Relaxed structures from a DFT study of these cases:
- bis(2,4-dimethylpentadienyl)ruthenium adsorbed on β-Si3N4(0001) with 6.0 OH and 6.0 NH per nm²
- the reaction O-H* + Ru(dmpd)2 → O-Ru(dmpd)* + Hdmpd (Ru(dmpd)2 = bis(2,4-dimethylpentadienyl)ruthenium) on β-Si3N4(0001) with 6.0 OH and 6.0 NH per nm²
- the reaction N-H* + Ru(dmpd)2 → N-Ru(dmpd)* + Hdmpd (Ru(dmpd)2 = bis(2,4-dimethylpentadienyl)ruthenium) on β-Si3N4(0001) with 6.0 OH and 6.0 NH per nm²

They can include metastable forms and reference structures, such as a clean host or a free molecule. Learned potentials proposed many of the starting structures, and made any amorphous part.

A slab (C14H58N60O9RuSi45), relaxed in r2SCAN+rVV10 with the first 60 atoms held:
187
Lattice="13.1581 0 0 -6.5791 11.3953 0 0 0 30" pbc="T T F"
H 10.907 0.976 6
H 6.859 1.361 6
H 1.971 1.461 6
H 4.328 4.775 6
H 0.28 5.159 6
H 8.55 5.26 6
H -2.251 8.573 6
H 6.859 8.958 6
H 1.971 9.058 6
H 4.546 1.866 6.36
H -0.657 2.727 6.36
H 9.268 3.005 6.359
H -2.033 5.664 6.36
H 5.922 6.525 6.36
H 2.69 6.803 6.359
H 4.546 9.463 6.36
H -0.657 10.323 6.36
H -3.89 10.602 6.359
N 8.772 0 7.197
Si 10.487 0.212 7.197
Si 7.731 1.378 7.197
Si 1.52 2.207 7.197
N -0.203 2.392 7.197
N 4.609 2.426 7.197
N 8.752 2.779 7.197
N 2.193 3.798 7.197
Si 3.908 4.011 7.197
Si 1.152 5.177 7.197
Si 8.099 6.006 7.197
N -1.97 6.225 7.197
N 6.376 6.19 7.197
N 2.173 6.577 7.197
N -4.386 7.597 7.197
Si -2.672 7.809 7.197
Si 7.731 8.975 7.197
Si 1.52 9.804 7.197
N -0.203 9.989 7.197
N 4.609 10.023 7.197
N -4.406 10.375 7.197
N 4.386 0 8.649
N 10.985 1.02 8.649
N 1.97 1.372 8.649
N 6.782 1.406 8.649
Si 5.059 1.591 8.649
Si -1.152 2.42 8.649
Si 9.251 3.586 8.649
N -2.193 3.798 8.649
N 4.406 4.818 8.649
N 0.203 5.205 8.649
N 8.549 5.171 8.649
Si -1.52 5.39 8.649
Si 5.427 6.218 8.649
Si 2.672 7.384 8.649
N 4.386 7.597 8.649
N -2.173 8.617 8.649
N 1.97 8.969 8.649
N 6.782 9.003 8.649
Si 5.059 9.188 8.649
Si -1.152 10.017 8.649
Si -3.908 11.183 8.649
N 8.772 -0.001 10.124
Si 10.494 0.198 10.099
Si 7.74 1.39 10.097
Si 1.508 2.212 10.101
N -0.219 2.396 10.1
N 4.616 2.413 10.098
N 8.768 2.788 10.098
N 2.193 3.803 10.119
Si 3.913 3.998 10.095
Si 1.159 5.191 10.098
Si 8.085 6.007 10.098
N -1.966 6.207 10.099
N 6.359 6.192 10.098
N 2.184 6.592 10.101
N -4.383 7.594 10.118
Si -2.664 7.797 10.102
Si 7.739 8.982 10.097
Si 1.5 9.806 10.099
N -0.224 9.996 10.103
N 4.614 10.005 10.1
N -4.399 10.388 10.099
N 4.416 4.796 11.544
N 8.517 5.167 11.549
N 6.793 8.981 11.54
N 10.998 0.993 11.551
N 1.957 1.392 11.555
N 6.801 1.432 11.551
Si 5.078 1.588 11.56
Si -1.16 2.403 11.564
Si 9.248 3.603 11.559
N 0.219 5.23 11.55
Si -1.504 5.387 11.562
Si 5.415 6.208 11.56
Si 2.661 7.407 11.564
N -2.162 8.59 11.556
N 1.937 8.975 11.554
Si 5.082 9.178 11.56
Si -1.175 10.006 11.567
Si -3.923 11.202 11.566
N 4.383 0.008 11.656
N -2.19 3.796 11.66
N 4.38 7.595 11.663
N -4.437 10.315 12.917
Si 10.475 0.217 13.017
Si 7.737 1.362 13.012
Si 1.542 2.215 13.023
N -0.164 2.424 12.975
N 4.575 2.452 12.97
N 8.769 2.73 12.967
Si 3.889 4.025 13.005
Si 1.148 5.165 13.016
Si 8.113 6.007 13.018
N -2.022 6.239 12.964
N 6.406 6.213 12.974
N 2.174 6.54 12.974
Si -2.695 7.827 13.03
Si 7.733 8.95 13.01
Si 1.53 9.817 13.02
N -0.172 10.025 12.97
N 4.568 10.036 12.965
N 8.766 7.584 13.149
N 8.774 0.001 13.156
N 2.192 3.808 13.152
H 4.111 1.821 13.625
H 9.545 2.632 13.622
H -0.469 3.153 13.621
H -2.492 5.617 13.622
H 2.951 6.441 13.628
H 6.117 6.95 13.619
H 4.12 9.413 13.635
H -0.492 10.721 13.642
H -4.06 10.668 13.789
H 11.863 1.398 14.21
H 6.024 1.978 14.235
H 8.447 4.214 14.222
H 5.273 5.238 14.181
H -0.579 5.755 14.215
H 1.863 8.031 14.231
O 10.948 1.084 14.317
O 2.062 1.307 14.263
O 6.76 1.348 14.323
O 4.363 4.907 14.3
O 0.161 5.13 14.318
O 8.625 5.164 14.32
O 6.761 8.919 14.325
H -1.303 8.977 14.262
O 2.041 8.982 14.327
H 6.058 9.584 14.263
O -2.202 8.627 14.357
H 2.325 1.666 15.137
H 4.557 0.179 15.208
H -3.545 10.805 15.801
H 3.074 3.863 16.028
C -2.665 11.374 16.063
H 1.426 3.168 16.238
H 4.869 3.557 16.258
H 6.575 0.118 16.468
C 2.434 3.246 16.643
H 6.144 2.345 16.714
H -0.244 9.836 16.927
H -4.981 11.018 16.893
C 5.194 2.809 16.965
C -0.46 10.869 17.22
C -1.95 11.053 17.262
Ru 3.49 1.531 17.513
C 1.71 0.278 17.744
H 0.775 0.734 18.06
C 2.451 3.388 18.072
H 0.017 11.046 18.185
H 0.361 2.946 18.332
C 4.932 2.947 18.353
C -2.601 10.998 18.519
C 3.642 3.325 18.835
C 1.149 3.528 18.811
H 0.833 4.575 18.778
C -3.95 11.385 18.791
H 6.686 1.874 18.968
C 5.991 2.612 19.368
H -1.959 10.855 19.385
H 6.573 3.511 19.595
H 1.224 3.231 19.858
H 3.521 3.353 19.916
C 2.231 0.171 20.231
H 1.438 0.914 20.319
H 5.571 2.235 20.302
H -4.746 10.624 20.62
H 3.069 0.471 20.861

A slab (C14H58N60O9RuSi45), relaxed in r2SCAN+rVV10 with the first 60 atoms held:
187
Lattice="13.1581 0 0 -6.5791 11.3953 0 0 0 30" pbc="T T F"
H 10.907 0.976 6
H 6.859 1.361 6
H 1.971 1.461 6
H 4.328 4.775 6
H 0.28 5.159 6
H 8.55 5.26 6
H -2.251 8.573 6
H 6.859 8.958 6
H 1.971 9.058 6
H 4.546 1.866 6.36
H -0.657 2.727 6.36
H 9.268 3.005 6.359
H -2.033 5.664 6.36
H 5.922 6.525 6.36
H 2.69 6.803 6.359
H 4.546 9.463 6.36
H -0.657 10.323 6.36
H -3.89 10.602 6.359
N 8.772 0 7.197
Si 10.487 0.212 7.197
Si 7.731 1.378 7.197
Si 1.52 2.207 7.197
N -0.203 2.392 7.197
N 4.609 2.426 7.197
N 8.752 2.779 7.197
N 2.193 3.798 7.197
Si 3.908 4.011 7.197
Si 1.152 5.177 7.197
Si 8.099 6.006 7.197
N -1.97 6.225 7.197
N 6.376 6.19 7.197
N 2.173 6.577 7.197
N -4.386 7.597 7.197
Si -2.672 7.809 7.197
Si 7.731 8.975 7.197
Si 1.52 9.804 7.197
N -0.203 9.989 7.197
N 4.609 10.023 7.197
N -4.406 10.375 7.197
N 4.386 0 8.649
N 10.985 1.02 8.649
N 1.97 1.372 8.649
N 6.782 1.406 8.649
Si 5.059 1.591 8.649
Si -1.152 2.42 8.649
Si 9.251 3.586 8.649
N -2.193 3.798 8.649
N 4.406 4.818 8.649
N 0.203 5.205 8.649
N 8.549 5.171 8.649
Si -1.52 5.39 8.649
Si 5.427 6.218 8.649
Si 2.672 7.384 8.649
N 4.386 7.597 8.649
N -2.173 8.617 8.649
N 1.97 8.969 8.649
N 6.782 9.003 8.649
Si 5.059 9.188 8.649
Si -1.152 10.017 8.649
Si -3.908 11.183 8.649
N 8.772 0.001 10.122
Si 10.494 0.195 10.099
Si 7.739 1.392 10.099
Si 1.503 2.207 10.097
N -0.222 2.393 10.1
N 4.612 2.411 10.101
N 8.765 2.792 10.1
N 2.189 3.796 10.121
Si 3.909 4 10.1
Si 1.159 5.188 10.097
Si 8.09 6.01 10.097
N -1.962 6.209 10.099
N 6.362 6.191 10.099
N 2.181 6.589 10.096
N -4.384 7.601 10.119
Si -2.665 7.797 10.099
Si 7.738 8.988 10.102
Si 1.505 9.807 10.098
N -0.221 9.998 10.1
N 4.614 10.003 10.102
N -4.392 10.388 10.099
N 1.94 1.371 11.549
N 0.217 5.221 11.547
N 8.565 5.191 11.538
N 10.995 0.99 11.551
N 6.798 1.431 11.551
Si 5.077 1.594 11.566
Si -1.167 2.4 11.562
Si 9.247 3.609 11.559
N 4.393 4.801 11.551
Si -1.504 5.383 11.56
Si 5.42 6.198 11.566
Si 2.664 7.402 11.557
N -2.155 8.592 11.55
N 1.939 8.972 11.55
N 6.799 9.023 11.555
Si 5.079 9.174 11.567
Si -1.164 10.007 11.563
Si -3.914 11.195 11.564
N 4.386 0.005 11.667
N -2.19 3.794 11.662
N 4.381 7.591 11.654
N 6.443 6.185 12.92
Si 10.47 0.216 13.018
Si 7.733 1.363 13.016
Si 1.529 2.211 13.011
N -0.173 2.414 12.972
N 4.565 2.453 12.978
N 8.759 2.737 12.965
Si 3.889 4.034 13.018
Si 1.149 5.154 13.011
Si 8.121 6.016 13.01
N -2.005 6.238 12.974
N 2.172 6.531 12.96
Si -2.681 7.819 13.018
Si 7.722 8.939 13.031
Si 1.537 9.814 13.017
N -0.167 10.023 12.971
N 4.565 10.036 12.97
N -4.398 10.32 12.967
N 8.771 0.001 13.149
N -4.373 7.595 13.15
N 2.185 3.79 13.157
H 4.091 1.824 13.626
H 9.528 2.652 13.629
H -0.476 3.135 13.627
H -2.5 5.619 13.617
H 2.957 6.438 13.605
H 4.119 9.412 13.642
H -3.624 10.222 13.624
H -0.467 10.745 13.626
H 5.95 6.304 13.797
H 1.875 0.409 14.202
H 11.847 1.398 14.235
H 6.013 1.96 14.224
H 8.423 4.243 14.246
H -0.591 5.751 14.178
H -1.295 9.01 14.214
O 10.932 1.084 14.322
O 6.749 1.332 14.32
O 2.043 1.362 14.311
O 4.378 4.981 14.25
O 0.155 5.135 14.312
O 8.639 5.186 14.321
H 1.884 8.036 14.261
O -2.204 8.683 14.32
O 2.054 8.99 14.329
H 6.041 9.583 14.266
O 6.775 8.956 14.354
H 4.036 4.794 15.155
H 2.069 6.189 15.652
H 3.54 2.484 15.914
H 5.226 3.149 16.023
H 3.699 6.899 16.03
H 1.8 2.816 16.356
C 2.85 6.333 16.394
C 4.268 3.008 16.519
H 5.268 6.546 16.947
H 0.644 4.021 17.054
H 0.281 6.233 17.148
C 1.585 3.493 17.169
Ru 3.393 4.652 17.649
C 5.241 5.819 17.746
C 2.325 6.578 17.708
H 0.638 7.869 17.671
C 4.397 2.711 17.918
H 6.187 5.304 17.887
C 0.85 6.815 17.874
H 6.521 3.039 17.977
H 6.019 1.398 18.331
C 5.762 2.449 18.491
C 1.98 3.209 18.501
C 3.295 2.743 18.807
C 4.482 6.045 18.927
C 3.131 6.506 18.869
H 0.494 6.585 18.879
H 0.341 4.269 19.39
H 5.815 2.652 19.562
C 1.05 3.484 19.651
H 2.613 6.604 19.82
H 0.466 2.585 19.873
H 3.524 2.599 19.86
H 5.811 4.942 20.2
C 5.057 5.724 20.28
H 1.583 3.774 20.558
H 5.553 6.61 20.687
H 4.293 5.406 20.991

A slab (C14H58N60O9RuSi45), relaxed in r2SCAN+rVV10 with the first 60 atoms held:
187
Lattice="13.1581 0 0 -6.5791 11.3953 0 0 0 30" pbc="T T F"
H 10.907 0.976 6
H 6.859 1.361 6
H 1.971 1.461 6
H 4.328 4.775 6
H 0.28 5.159 6
H 8.55 5.26 6
H -2.251 8.573 6
H 6.859 8.958 6
H 1.971 9.058 6
H 4.546 1.866 6.36
H -0.657 2.727 6.36
H 9.268 3.005 6.359
H -2.033 5.664 6.36
H 5.922 6.525 6.36
H 2.69 6.803 6.359
H 4.546 9.463 6.36
H -0.657 10.323 6.36
H -3.89 10.602 6.359
N 8.772 0 7.197
Si 10.487 0.212 7.197
Si 7.731 1.378 7.197
Si 1.52 2.207 7.197
N -0.203 2.392 7.197
N 4.609 2.426 7.197
N 8.752 2.779 7.197
N 2.193 3.798 7.197
Si 3.908 4.011 7.197
Si 1.152 5.177 7.197
Si 8.099 6.006 7.197
N -1.97 6.225 7.197
N 6.376 6.19 7.197
N 2.173 6.577 7.197
N -4.386 7.597 7.197
Si -2.672 7.809 7.197
Si 7.731 8.975 7.197
Si 1.52 9.804 7.197
N -0.203 9.989 7.197
N 4.609 10.023 7.197
N -4.406 10.375 7.197
N 4.386 0 8.649
N 10.985 1.02 8.649
N 1.97 1.372 8.649
N 6.782 1.406 8.649
Si 5.059 1.591 8.649
Si -1.152 2.42 8.649
Si 9.251 3.586 8.649
N -2.193 3.798 8.649
N 4.406 4.818 8.649
N 0.203 5.205 8.649
N 8.549 5.171 8.649
Si -1.52 5.39 8.649
Si 5.427 6.218 8.649
Si 2.672 7.384 8.649
N 4.386 7.597 8.649
N -2.173 8.617 8.649
N 1.97 8.969 8.649
N 6.782 9.003 8.649
Si 5.059 9.188 8.649
Si -1.152 10.017 8.649
Si -3.908 11.183 8.649
N 8.772 0.005 10.121
Si 10.492 0.201 10.096
Si 7.739 1.393 10.097
Si 1.506 2.208 10.099
N -0.221 2.393 10.099
N 4.612 2.408 10.099
N 8.763 2.794 10.1
N 2.195 3.795 10.118
Si 3.914 3.998 10.102
Si 1.159 5.183 10.097
Si 8.08 6.008 10.099
N -1.965 6.208 10.1
N 6.355 6.196 10.102
N 2.181 6.589 10.1
N -4.386 7.597 10.122
Si -2.665 7.795 10.099
Si 7.74 8.987 10.098
Si 1.509 9.809 10.101
N -0.218 9.993 10.101
N 4.616 10.011 10.096
N -4.389 10.386 10.1
N 10.992 1 11.547
N 6.796 1.432 11.548
N 0.213 5.182 11.539
N 1.939 1.369 11.55
Si 5.073 1.59 11.564
Si -1.166 2.41 11.56
Si 9.241 3.609 11.562
N 4.414 4.794 11.554
N 8.518 5.177 11.551
Si -1.498 5.381 11.56
Si 5.405 6.208 11.567
Si 2.658 7.401 11.566
N -2.16 8.591 11.552
N 1.961 8.988 11.553
N 6.8 9.028 11.55
Si 5.078 9.185 11.556
Si -1.158 9.999 11.566
Si -3.911 11.198 11.563
N 10.959 3.798 11.663
N 4.383 7.604 11.654
N -2.189 11.393 11.667
N 2.135 6.522 12.921
Si 10.468 0.226 13.01
Si 7.728 1.368 13.009
Si 1.533 2.211 13.018
N -0.175 2.415 12.974
N 4.556 2.447 12.966
N 8.755 2.741 12.972
Si 3.88 4.036 13.03
Si 1.149 5.153 13.01
Si 8.11 6.019 13.018
N -2.01 6.24 12.965
N 6.408 6.223 12.97
Si -2.686 7.815 13.016
Si 7.73 8.956 13.017
Si 1.548 9.809 13.02
N -0.159 10.013 12.978
N 4.568 10.047 12.959
N -4.396 10.327 12.971
N 2.185 3.788 13.149
N -4.385 7.597 13.149
N 8.768 0.012 13.157
H 4.084 1.826 13.622
H 9.53 2.643 13.627
H -0.464 3.153 13.618
H -2.465 5.617 13.631
H 6.091 6.921 13.642
H 4.096 9.412 13.603
H -3.621 10.227 13.627
H -0.467 10.738 13.626
H 2.494 6.881 13.797
H 1.87 0.416 14.216
H 11.856 1.432 14.177
H 5.992 1.969 14.198
H 8.442 4.236 14.237
H -1.31 9.003 14.231
O 10.95 1.095 14.312
O 6.733 1.346 14.307
O 2.043 1.367 14.32
O 0.174 5.118 14.323
H 5.278 5.17 14.267
O 8.63 5.185 14.323
H -0.531 5.781 14.256
O -2.223 8.682 14.322
O 2.123 8.916 14.257
O 6.757 8.921 14.328
H 6.018 9.546 14.261
O 4.368 4.847 14.354
H 2.132 9.312 15.157
H 4.295 10.279 15.635
H 0.366 10.859 15.89
H 4.109 8.542 16.131
H 0.12 9.067 16.069
H 8.075 0.843 16.277
C 4.041 9.581 16.427
C 0.462 9.992 16.53
H 11.793 0.513 16.996
H 9.689 1.293 16.964
C 8.768 0.733 17.096
H 3.055 7.405 17.142
H 6.468 10.854 17.628
Ru 2.318 10.01 17.673
C 4.52 10.007 17.711
C 5.44 11.194 17.788
C 2.439 7.838 17.916
C 0.131 10.086 17.924
H 1.53 7.274 18.105
H -0.607 8.072 18.07
C 8.319 0.585 18.434
H -1.804 9.318 18.363
C -0.76 9.044 18.54
H 11.977 0.306 18.753
C 0.69 11.072 18.773
C 4.074 9.42 18.92
C 3.014 8.472 19.053
H 10.04 1.527 19.302
C 9.002 1.315 19.559
H -0.613 8.947 19.616
H 8.509 2.277 19.724
H 4.416 9.894 19.837
H 0.448 10.987 19.83
H 1.407 7.956 20.379
C 2.462 8.226 20.431
H 8.976 0.755 20.495
H 2.987 7.385 20.894
H 2.573 9.095 21.082

A slab (C14H58N60O9RuSi45), relaxed in r2SCAN+rVV10 with the first 60 atoms held:
187
Lattice="13.1581 0 0 -6.5791 11.3953 0 0 0 30" pbc="T T F"
H 10.907 0.976 6
H 6.859 1.361 6
H 1.971 1.461 6
H 4.328 4.775 6
H 0.28 5.159 6
H 8.55 5.26 6
H -2.251 8.573 6
H 6.859 8.958 6
H 1.971 9.058 6
H 4.546 1.866 6.36
H -0.657 2.727 6.36
H 9.268 3.005 6.359
H -2.033 5.664 6.36
H 5.922 6.525 6.36
H 2.69 6.803 6.359
H 4.546 9.463 6.36
H -0.657 10.323 6.36
H -3.89 10.602 6.359
N 8.772 0 7.197
Si 10.487 0.212 7.197
Si 7.731 1.378 7.197
Si 1.52 2.207 7.197
N -0.203 2.392 7.197
N 4.609 2.426 7.197
N 8.752 2.779 7.197
N 2.193 3.798 7.197
Si 3.908 4.011 7.197
Si 1.152 5.177 7.197
Si 8.099 6.006 7.197
N -1.97 6.225 7.197
N 6.376 6.19 7.197
N 2.173 6.577 7.197
N -4.386 7.597 7.197
Si -2.672 7.809 7.197
Si 7.731 8.975 7.197
Si 1.52 9.804 7.197
N -0.203 9.989 7.197
N 4.609 10.023 7.197
N -4.406 10.375 7.197
N 4.386 0 8.649
N 10.985 1.02 8.649
N 1.97 1.372 8.649
N 6.782 1.406 8.649
Si 5.059 1.591 8.649
Si -1.152 2.42 8.649
Si 9.251 3.586 8.649
N -2.193 3.798 8.649
N 4.406 4.818 8.649
N 0.203 5.205 8.649
N 8.549 5.171 8.649
Si -1.52 5.39 8.649
Si 5.427 6.218 8.649
Si 2.672 7.384 8.649
N 4.386 7.597 8.649
N -2.173 8.617 8.649
N 1.97 8.969 8.649
N 6.782 9.003 8.649
Si 5.059 9.188 8.649
Si -1.152 10.017 8.649
Si -3.908 11.183 8.649
N 8.772 0 10.124
Si 10.493 0.198 10.099
Si 7.74 1.39 10.098
Si 1.508 2.212 10.1
N -0.219 2.396 10.1
N 4.616 2.413 10.098
N 8.768 2.789 10.098
N 2.193 3.803 10.12
Si 3.913 3.998 10.095
Si 1.16 5.191 10.098
Si 8.085 6.007 10.099
N -1.965 6.207 10.099
N 6.358 6.192 10.099
N 2.184 6.593 10.101
N -4.383 7.594 10.118
Si -2.664 7.797 10.102
Si 7.739 8.982 10.097
Si 1.5 9.806 10.099
N -0.224 9.996 10.103
N 4.614 10.005 10.1
N -4.398 10.388 10.099
N 4.416 4.796 11.545
N 0.219 5.23 11.55
N 8.517 5.167 11.549
N 6.792 8.979 11.539
N 10.998 0.994 11.551
N 1.958 1.392 11.553
N 6.801 1.432 11.552
Si 5.078 1.588 11.56
Si -1.16 2.404 11.564
Si 9.249 3.603 11.559
Si -1.504 5.388 11.562
Si 5.414 6.208 11.56
Si 2.66 7.407 11.564
N -2.163 8.591 11.555
N 1.938 8.976 11.554
Si 5.081 9.178 11.56
Si -1.175 10.006 11.567
Si -3.923 11.201 11.565
N 4.382 0.008 11.655
N -2.189 3.797 11.66
N 4.38 7.595 11.664
N -4.441 10.317 12.916
Si 10.475 0.217 13.017
Si 7.737 1.362 13.014
Si 1.542 2.214 13.021
N -0.163 2.424 12.974
N 4.575 2.451 12.97
N 8.77 2.73 12.967
Si 3.89 4.025 13.006
Si 1.149 5.164 13.016
Si 8.113 6.008 13.018
N -2.022 6.241 12.964
N 6.405 6.213 12.974
N 2.174 6.54 12.974
Si -2.696 7.829 13.03
Si 7.731 8.949 13.01
Si 1.53 9.818 13.02
N -0.171 10.025 12.97
N 4.572 10.039 12.965
N 8.766 7.584 13.148
N 8.775 0.002 13.156
N 2.193 3.808 13.151
H 4.113 1.82 13.625
H 9.546 2.633 13.622
H -0.469 3.15 13.621
H -2.491 5.619 13.622
H 2.95 6.442 13.629
H 6.115 6.948 13.62
H 4.124 9.416 13.635
H -0.493 10.719 13.643
H -4.07 10.674 13.788
H 11.864 1.394 14.219
H 6.028 1.983 14.239
H 8.448 4.214 14.221
H 5.274 5.235 14.183
H -0.578 5.755 14.217
H 1.861 8.033 14.235
O 10.947 1.084 14.319
O 2.064 1.305 14.261
O 6.763 1.352 14.327
O 4.364 4.904 14.302
O 0.161 5.129 14.318
O 8.625 5.164 14.32
O 6.762 8.918 14.327
H -1.305 8.976 14.267
O 2.042 8.983 14.328
H 6.062 9.586 14.271
O -2.205 8.629 14.357
H 2.319 1.668 15.135
H 4.6 0.225 15.241
H -3.51 10.829 15.787
H 3.061 3.89 16.036
C 3.935 0.012 16.075
H 1.41 3.185 16.183
H 4.847 3.603 16.324
H 6.577 0.189 16.556
C 2.402 3.267 16.624
H 6.117 2.402 16.818
H -4.982 11.018 16.835
C 5.154 2.855 17.039
H -0.227 9.903 17.006
C -0.468 10.931 17.295
C -1.962 11.092 17.295
Ru 3.445 1.555 17.519
C 1.677 0.279 17.689
H 0.728 0.722 17.979
C 2.366 3.398 18.052
H 0.276 2.929 18.23
H -0.023 11.115 18.273
C 4.84 2.98 18.418
C -2.65 11.023 18.531
C 1.036 3.517 18.744
H 0.709 4.56 18.707
C -4.011 11.394 18.762
C 3.53 3.34 18.857
H 6.585 1.925 19.087
H -2.032 10.887 19.415
C 5.863 2.645 19.469
H 6.42 3.548 19.737
H 1.075 3.211 19.79
H 3.37 3.356 19.932
C 2.125 0.172 20.19
H 1.327 0.911 20.256
H 5.41 2.245 20.378
H -4.858 10.622 20.565
H 2.943 0.475 20.846

A slab (C14H58N60O9RuSi45), relaxed in r2SCAN+rVV10 with the first 60 atoms held:
187
Lattice="13.1581 0 0 -6.5791 11.3953 0 0 0 30" pbc="T T F"
H 10.907 0.976 6
H 6.859 1.361 6
H 1.971 1.461 6
H 4.328 4.775 6
H 0.28 5.159 6
H 8.55 5.26 6
H -2.251 8.573 6
H 6.859 8.958 6
H 1.971 9.058 6
H 4.546 1.866 6.36
H -0.657 2.727 6.36
H 9.268 3.005 6.359
H -2.033 5.664 6.36
H 5.922 6.525 6.36
H 2.69 6.803 6.359
H 4.546 9.463 6.36
H -0.657 10.323 6.36
H -3.89 10.602 6.359
N 8.772 0 7.197
Si 10.487 0.212 7.197
Si 7.731 1.378 7.197
Si 1.52 2.207 7.197
N -0.203 2.392 7.197
N 4.609 2.426 7.197
N 8.752 2.779 7.197
N 2.193 3.798 7.197
Si 3.908 4.011 7.197
Si 1.152 5.177 7.197
Si 8.099 6.006 7.197
N -1.97 6.225 7.197
N 6.376 6.19 7.197
N 2.173 6.577 7.197
N -4.386 7.597 7.197
Si -2.672 7.809 7.197
Si 7.731 8.975 7.197
Si 1.52 9.804 7.197
N -0.203 9.989 7.197
N 4.609 10.023 7.197
N -4.406 10.375 7.197
N 4.386 0 8.649
N 10.985 1.02 8.649
N 1.97 1.372 8.649
N 6.782 1.406 8.649
Si 5.059 1.591 8.649
Si -1.152 2.42 8.649
Si 9.251 3.586 8.649
N -2.193 3.798 8.649
N 4.406 4.818 8.649
N 0.203 5.205 8.649
N 8.549 5.171 8.649
Si -1.52 5.39 8.649
Si 5.427 6.218 8.649
Si 2.672 7.384 8.649
N 4.386 7.597 8.649
N -2.173 8.617 8.649
N 1.97 8.969 8.649
N 6.782 9.003 8.649
Si 5.059 9.188 8.649
Si -1.152 10.017 8.649
Si -3.908 11.183 8.649
N 8.772 0 10.122
Si 10.493 0.198 10.099
Si 7.74 1.39 10.098
Si 1.509 2.212 10.099
N -0.218 2.396 10.101
N 4.616 2.414 10.096
N 8.769 2.789 10.1
N 2.193 3.803 10.12
Si 3.913 3.999 10.097
Si 1.159 5.192 10.097
Si 8.085 6.006 10.099
N -1.967 6.206 10.099
N 6.358 6.191 10.099
N 2.184 6.592 10.1
N -4.384 7.594 10.119
Si -2.664 7.797 10.102
Si 7.738 8.981 10.097
Si 1.501 9.807 10.098
N -0.224 9.995 10.102
N 4.614 10.006 10.1
N -4.398 10.387 10.099
N 1.963 1.392 11.55
N 4.413 4.799 11.547
N 0.217 5.231 11.549
N 6.791 8.98 11.538
N 10.998 0.994 11.551
N 6.8 1.431 11.55
Si 5.078 1.589 11.557
Si -1.157 2.402 11.567
Si 9.248 3.601 11.563
N 8.518 5.167 11.55
Si -1.506 5.389 11.565
Si 5.413 6.208 11.56
Si 2.661 7.407 11.562
N -2.165 8.592 11.555
N 1.938 8.975 11.551
Si 5.081 9.179 11.559
Si -1.174 10.006 11.567
Si -3.921 11.199 11.565
N 4.383 0.007 11.654
N -2.189 3.796 11.668
N 4.38 7.596 11.663
N -4.444 10.319 12.919
Si 10.471 0.218 13.015
Si 7.73 1.359 13.017
Si 1.551 2.211 13.016
N -0.157 2.415 12.977
N 4.571 2.452 12.962
N 8.763 2.73 12.971
Si 3.889 4.026 13.011
Si 1.149 5.166 13.011
Si 8.112 6.008 13.018
N -2.022 6.246 12.967
N 6.404 6.213 12.974
N 2.176 6.54 12.972
Si -2.699 7.835 13.031
Si 7.728 8.951 13.01
Si 1.53 9.817 13.018
N -0.171 10.021 12.97
N 4.569 10.039 12.966
N 8.773 0 13.149
N 2.189 3.81 13.155
N 8.764 7.586 13.15
H 4.097 1.82 13.607
H 9.538 2.629 13.626
H -0.464 3.139 13.626
H -2.495 5.624 13.623
H 2.952 6.44 13.627
H 6.115 6.951 13.618
H 4.109 9.415 13.629
H -0.488 10.72 13.642
H -4.094 10.686 13.796
O 2.135 1.315 14.245
H 11.844 1.411 14.23
H 8.451 4.213 14.214
H 5.273 5.233 14.184
H -0.586 5.765 14.201
H 1.866 8.033 14.232
H 6.039 9.576 14.241
O 10.932 1.087 14.321
O 6.756 1.325 14.328
H 6.017 1.951 14.256
O 4.366 4.897 14.313
O 0.156 5.143 14.311
O 8.623 5.164 14.32
O 6.75 8.92 14.321
H -1.301 8.97 14.265
O 2.051 8.982 14.322
O -2.21 8.646 14.354
H 2.127 1.695 15.154
H 4.274 2.791 15.713
H 0.097 1.415 15.944
H 0.295 3.22 15.899
H 4.13 1.01 16.046
C 4.016 2.016 16.431
H 1.39 4.586 16.406
C 0.405 2.311 16.477
H -3.515 11.159 16.886
C 2.067 4.434 17.232
H 2.976 5.025 17.16
H 5.095 4.313 17.28
Ru 2.24 2.282 17.649
C 2.411 0.102 17.678
C 4.436 2.329 17.767
H 6.361 3.232 17.834
H -5.068 10.897 17.774
H 12.538 0.247 17.863
C 0.047 2.29 17.867
C 5.319 3.523 17.998
H 11.283 1.428 18.178
C 12.329 1.182 18.383
C 1.598 4.177 18.546
C 0.567 3.221 18.798
C 2.931 0.628 18.892
C 3.967 1.611 18.895
H 5.234 3.922 19.009
H 12.439 1.026 19.457
H 3.273 5.112 19.506
C 2.244 4.838 19.734
H 0.311 3.051 19.841
H 4.264 1.997 19.867
H 1.71 5.761 19.975
H -5.281 11.323 20.094
C 2.339 0.227 20.216
H 2.235 4.199 20.619
H -3.701 10.757 20.615
H 2.392 1.029 20.954
